Relaxed surfaces of CdZn3O4 (P3m1)

Miller indices refer to the conventional cell with roughly a = 3.4 Å, c = 11.0 Å. A slab's termination, or an adsorbate's site, needn't be the most stable one. Unless it was free, the lattice is the bulk crystal's, which may come from another functional.

A (11-20) slab (5 Cd, 20 O and 15 Zn atoms), relaxed in RPBE:
40
Lattice="5.8751 0 0 0 11.1216 0 0 0 21.164" pbc="T T F"
O 2.068 10.114 6.869
Cd 0.203 0.026 7.04
O 5.842 2.137 7.28
O 1.944 4.825 7.326
O 0.018 7.508 7.302
Zn 1.744 8.334 7.465
Zn 1.66 2.97 7.579
Zn 0.232 5.649 7.567
O 4.993 10.195 8.739
Cd 2.953 11.021 8.701
O 2.905 2.159 8.913
Zn 4.831 2.793 8.875
O 4.881 4.838 8.922
Zn 2.972 5.519 8.887
O 2.93 7.558 8.897
Zn 4.868 8.196 8.865
O 5.844 2.217 10.582
Zn 1.92 2.83 10.582
O 1.959 4.87 10.582
Zn 0.011 5.505 10.582
O 5.853 7.546 10.582
Zn 1.927 8.184 10.582
O 2.042 10.19 10.582
Cd 0.005 11.078 10.582
O 4.881 4.838 12.242
O 2.905 2.159 12.251
Zn 4.831 2.793 12.289
Zn 2.972 5.519 12.277
O 2.93 7.558 12.267
Zn 4.868 8.196 12.299
O 4.993 10.195 12.425
Cd 2.953 11.021 12.463
Zn 1.66 2.97 13.585
Zn 0.232 5.649 13.597
Zn 1.744 8.334 13.699
O 1.944 4.825 13.838
O 5.842 2.137 13.884
O 0.018 7.508 13.862
Cd 0.203 0.026 14.124
O 2.068 10.114 14.295

A (11-20) slab with H added as an adsorbate (5 Cd, 1 H, 20 O and 15 Zn atoms), relaxed in RPBE with the first 24 atoms held:
41
Lattice="5.8751 0 0 0 11.1216 0 0 0 21.164" pbc="T T F"
O 2.068 10.114 5.619
Cd 0.203 0.026 5.79
O 5.842 2.137 6.03
O 1.944 4.825 6.076
O 0.018 7.508 6.052
Zn 1.744 8.334 6.215
Zn 1.66 2.97 6.329
Zn 0.232 5.649 6.317
O 4.993 10.195 7.489
Cd 2.953 11.021 7.451
Zn 4.831 2.793 7.625
Zn 2.972 5.519 7.637
O 2.93 7.558 7.647
Zn 4.868 8.196 7.615
O 2.905 2.159 7.663
O 4.881 4.838 7.672
O 5.844 2.217 9.332
Zn 1.92 2.83 9.332
O 1.959 4.87 9.332
Zn 0.011 5.505 9.332
O 5.853 7.546 9.332
Zn 1.927 8.184 9.332
O 2.042 10.19 9.332
Cd 0.005 11.078 9.332
O 2.926 2.189 11.019
Zn 4.871 2.795 11.04
O 4.874 4.846 10.99
Zn 2.962 5.488 11.008
O 2.946 7.556 11.018
Zn 4.89 8.186 11.044
Cd 2.988 11.073 11.11
O 5.005 10.182 11.22
Zn 1.711 2.999 12.367
Zn 0.184 5.609 12.37
Zn 1.735 8.139 12.419
O 1.946 4.877 12.614
O 5.874 2.203 12.672
O 5.849 7.493 12.673
Cd 5.847 0.082 12.985
O 2.003 10.035 13.078
H 2.568 10.135 13.866

A (11-20) slab with H added as an adsorbate (5 Cd, 1 H, 20 O and 15 Zn atoms, net moment 0.3 μB), relaxed in r2SCAN with the first 24 atoms held:
41
Lattice="5.713 0 0 0 10.8777 0 0 0 20.9768" pbc="T T F"
O 2.03 9.892 5.609
Cd 0.173 10.87 5.765
O 5.674 2.066 6.036
O 0.017 7.356 6.046
O 1.895 4.719 6.069
Zn 1.716 8.151 6.202
Zn 1.61 2.902 6.31
Zn 0.219 5.531 6.297
Cd 2.867 10.795 7.403
O 4.861 9.962 7.456
O 2.82 2.117 7.621
Zn 4.692 2.738 7.578
O 4.75 4.729 7.623
Zn 2.895 5.402 7.593
O 2.849 7.385 7.605
Zn 4.731 8.017 7.583
O 5.681 2.192 9.238
Zn 1.867 2.782 9.238
O 1.909 4.768 9.238
Zn 0.012 5.381 9.238
O 5.692 7.369 9.238
Zn 1.871 8.003 9.238
O 1.991 9.959 9.238
Cd 0.006 10.866 9.238
O 2.846 2.152 10.866
Zn 4.733 2.735 10.908
O 4.747 4.737 10.855
Zn 2.891 5.378 10.872
O 2.858 7.388 10.874
Zn 4.741 8.022 10.885
Cd 2.892 10.847 10.994
O 4.881 9.959 11.061
Zn 1.663 2.927 12.201
Zn 0.184 5.502 12.203
Zn 1.677 8.014 12.229
O 0.019 2.085 12.443
O 1.899 4.766 12.433
O 5.675 7.345 12.478
Cd 5.596 0.016 12.897
O 1.954 9.853 12.867
H 2.568 9.96 13.609

A (11-20) slab with H added as an adsorbate (5 Cd, 1 H, 20 O and 15 Zn atoms), relaxed in r2SCAN with the first 24 atoms held:
41
Lattice="5.713 0 0 0 10.8777 0 0 0 20.9768" pbc="T T F"
O 2.03 9.892 5.609
Cd 0.173 10.87 5.765
O 5.674 2.066 6.036
O 0.017 7.356 6.046
O 1.895 4.719 6.069
Zn 1.716 8.151 6.202
Zn 1.61 2.902 6.31
Zn 0.219 5.531 6.297
Cd 2.867 10.795 7.403
O 4.861 9.962 7.456
O 2.82 2.117 7.621
Zn 4.692 2.738 7.578
O 4.75 4.729 7.623
Zn 2.895 5.402 7.593
O 2.849 7.385 7.605
Zn 4.731 8.017 7.583
O 5.681 2.192 9.238
Zn 1.867 2.782 9.238
O 1.909 4.768 9.238
Zn 0.012 5.381 9.238
O 5.692 7.369 9.238
Zn 1.871 8.003 9.238
O 1.991 9.959 9.238
Cd 0.006 10.866 9.238
Zn 4.667 8.083 10.739
O 2.849 2.173 10.872
Zn 4.733 2.732 10.89
O 4.733 4.769 10.856
Zn 2.865 5.368 10.877
O 2.827 7.364 10.9
O 4.847 9.956 11.075
Cd 2.84 10.843 11.081
Zn 1.719 2.912 12.238
Zn 0.214 5.33 12.195
Zn 1.798 8.256 12.224
O 0.019 7.299 12.447
O 5.696 2.245 12.512
O 1.95 4.781 12.506
Cd 0.086 0.138 12.747
O 1.931 9.947 12.908
H 5.281 7.614 13.241

A (11-20) slab (5 Cd, 20 O and 15 Zn atoms), relaxed in HSE06+D4 with the first 24 atoms held:
40
Lattice="5.713 0 0 0 10.8777 0 0 0 20.9768" pbc="T T F"
O 2.03 9.892 5.609
Cd 0.173 10.87 5.765
O 5.674 2.066 6.036
O 0.017 7.356 6.046
O 1.895 4.719 6.069
Zn 1.716 8.151 6.202
Zn 1.61 2.902 6.31
Zn 0.219 5.531 6.297
Cd 2.867 10.795 7.403
O 4.861 9.962 7.456
O 2.82 2.117 7.621
Zn 4.692 2.738 7.578
O 4.75 4.729 7.623
Zn 2.895 5.402 7.593
O 2.849 7.385 7.605
Zn 4.731 8.017 7.583
O 5.681 2.192 9.238
Zn 1.867 2.782 9.238
O 1.909 4.768 9.238
Zn 0.012 5.381 9.238
O 5.692 7.369 9.238
Zn 1.871 8.003 9.238
O 1.991 9.959 9.238
Cd 0.006 10.866 9.238
O 2.824 2.115 10.851
Zn 4.694 2.745 10.894
O 4.748 4.735 10.851
Zn 2.894 5.406 10.875
O 2.854 7.391 10.865
Zn 4.733 8.027 10.884
O 4.854 9.979 11.007
Cd 2.868 10.803 11.049
Zn 1.628 2.903 12.171
Zn 0.204 5.535 12.185
Zn 1.728 8.151 12.27
O 5.689 2.063 12.424
O 1.884 4.725 12.393
O 0.025 7.364 12.415
Cd 0.164 10.875 12.688
O 2.017 9.911 12.825

A (11-20) slab with H added as an adsorbate (5 Cd, 1 H, 20 O and 15 Zn atoms), relaxed in HSE06+D4 with the first 24 atoms held:
41
Lattice="5.713 0 0 0 10.8777 0 0 0 20.9768" pbc="T T F"
O 2.03 9.892 5.609
Cd 0.173 10.87 5.765
O 5.674 2.066 6.036
O 0.017 7.356 6.046
O 1.895 4.719 6.069
Zn 1.716 8.151 6.202
Zn 1.61 2.902 6.31
Zn 0.219 5.531 6.297
Cd 2.867 10.795 7.403
O 4.861 9.962 7.456
O 2.82 2.117 7.621
Zn 4.692 2.738 7.578
O 4.75 4.729 7.623
Zn 2.895 5.402 7.593
O 2.849 7.385 7.605
Zn 4.731 8.017 7.583
O 5.681 2.192 9.238
Zn 1.867 2.782 9.238
O 1.909 4.768 9.238
Zn 0.012 5.381 9.238
O 5.692 7.369 9.238
Zn 1.871 8.003 9.238
O 1.991 9.959 9.238
Cd 0.006 10.866 9.238
O 2.844 2.142 10.86
Zn 4.729 2.737 10.903
O 4.747 4.738 10.851
Zn 2.892 5.379 10.867
O 2.854 7.389 10.872
Zn 4.735 8.03 10.877
O 4.867 9.975 11.038
Cd 2.892 10.851 10.967
Zn 1.672 2.917 12.205
Zn 0.172 5.497 12.211
Zn 1.688 8.012 12.238
O 0.023 2.078 12.431
O 1.89 4.762 12.419
O 5.682 7.345 12.46
O 1.95 9.867 12.841
Cd 5.6 0.021 12.852
H 2.547 9.989 13.588
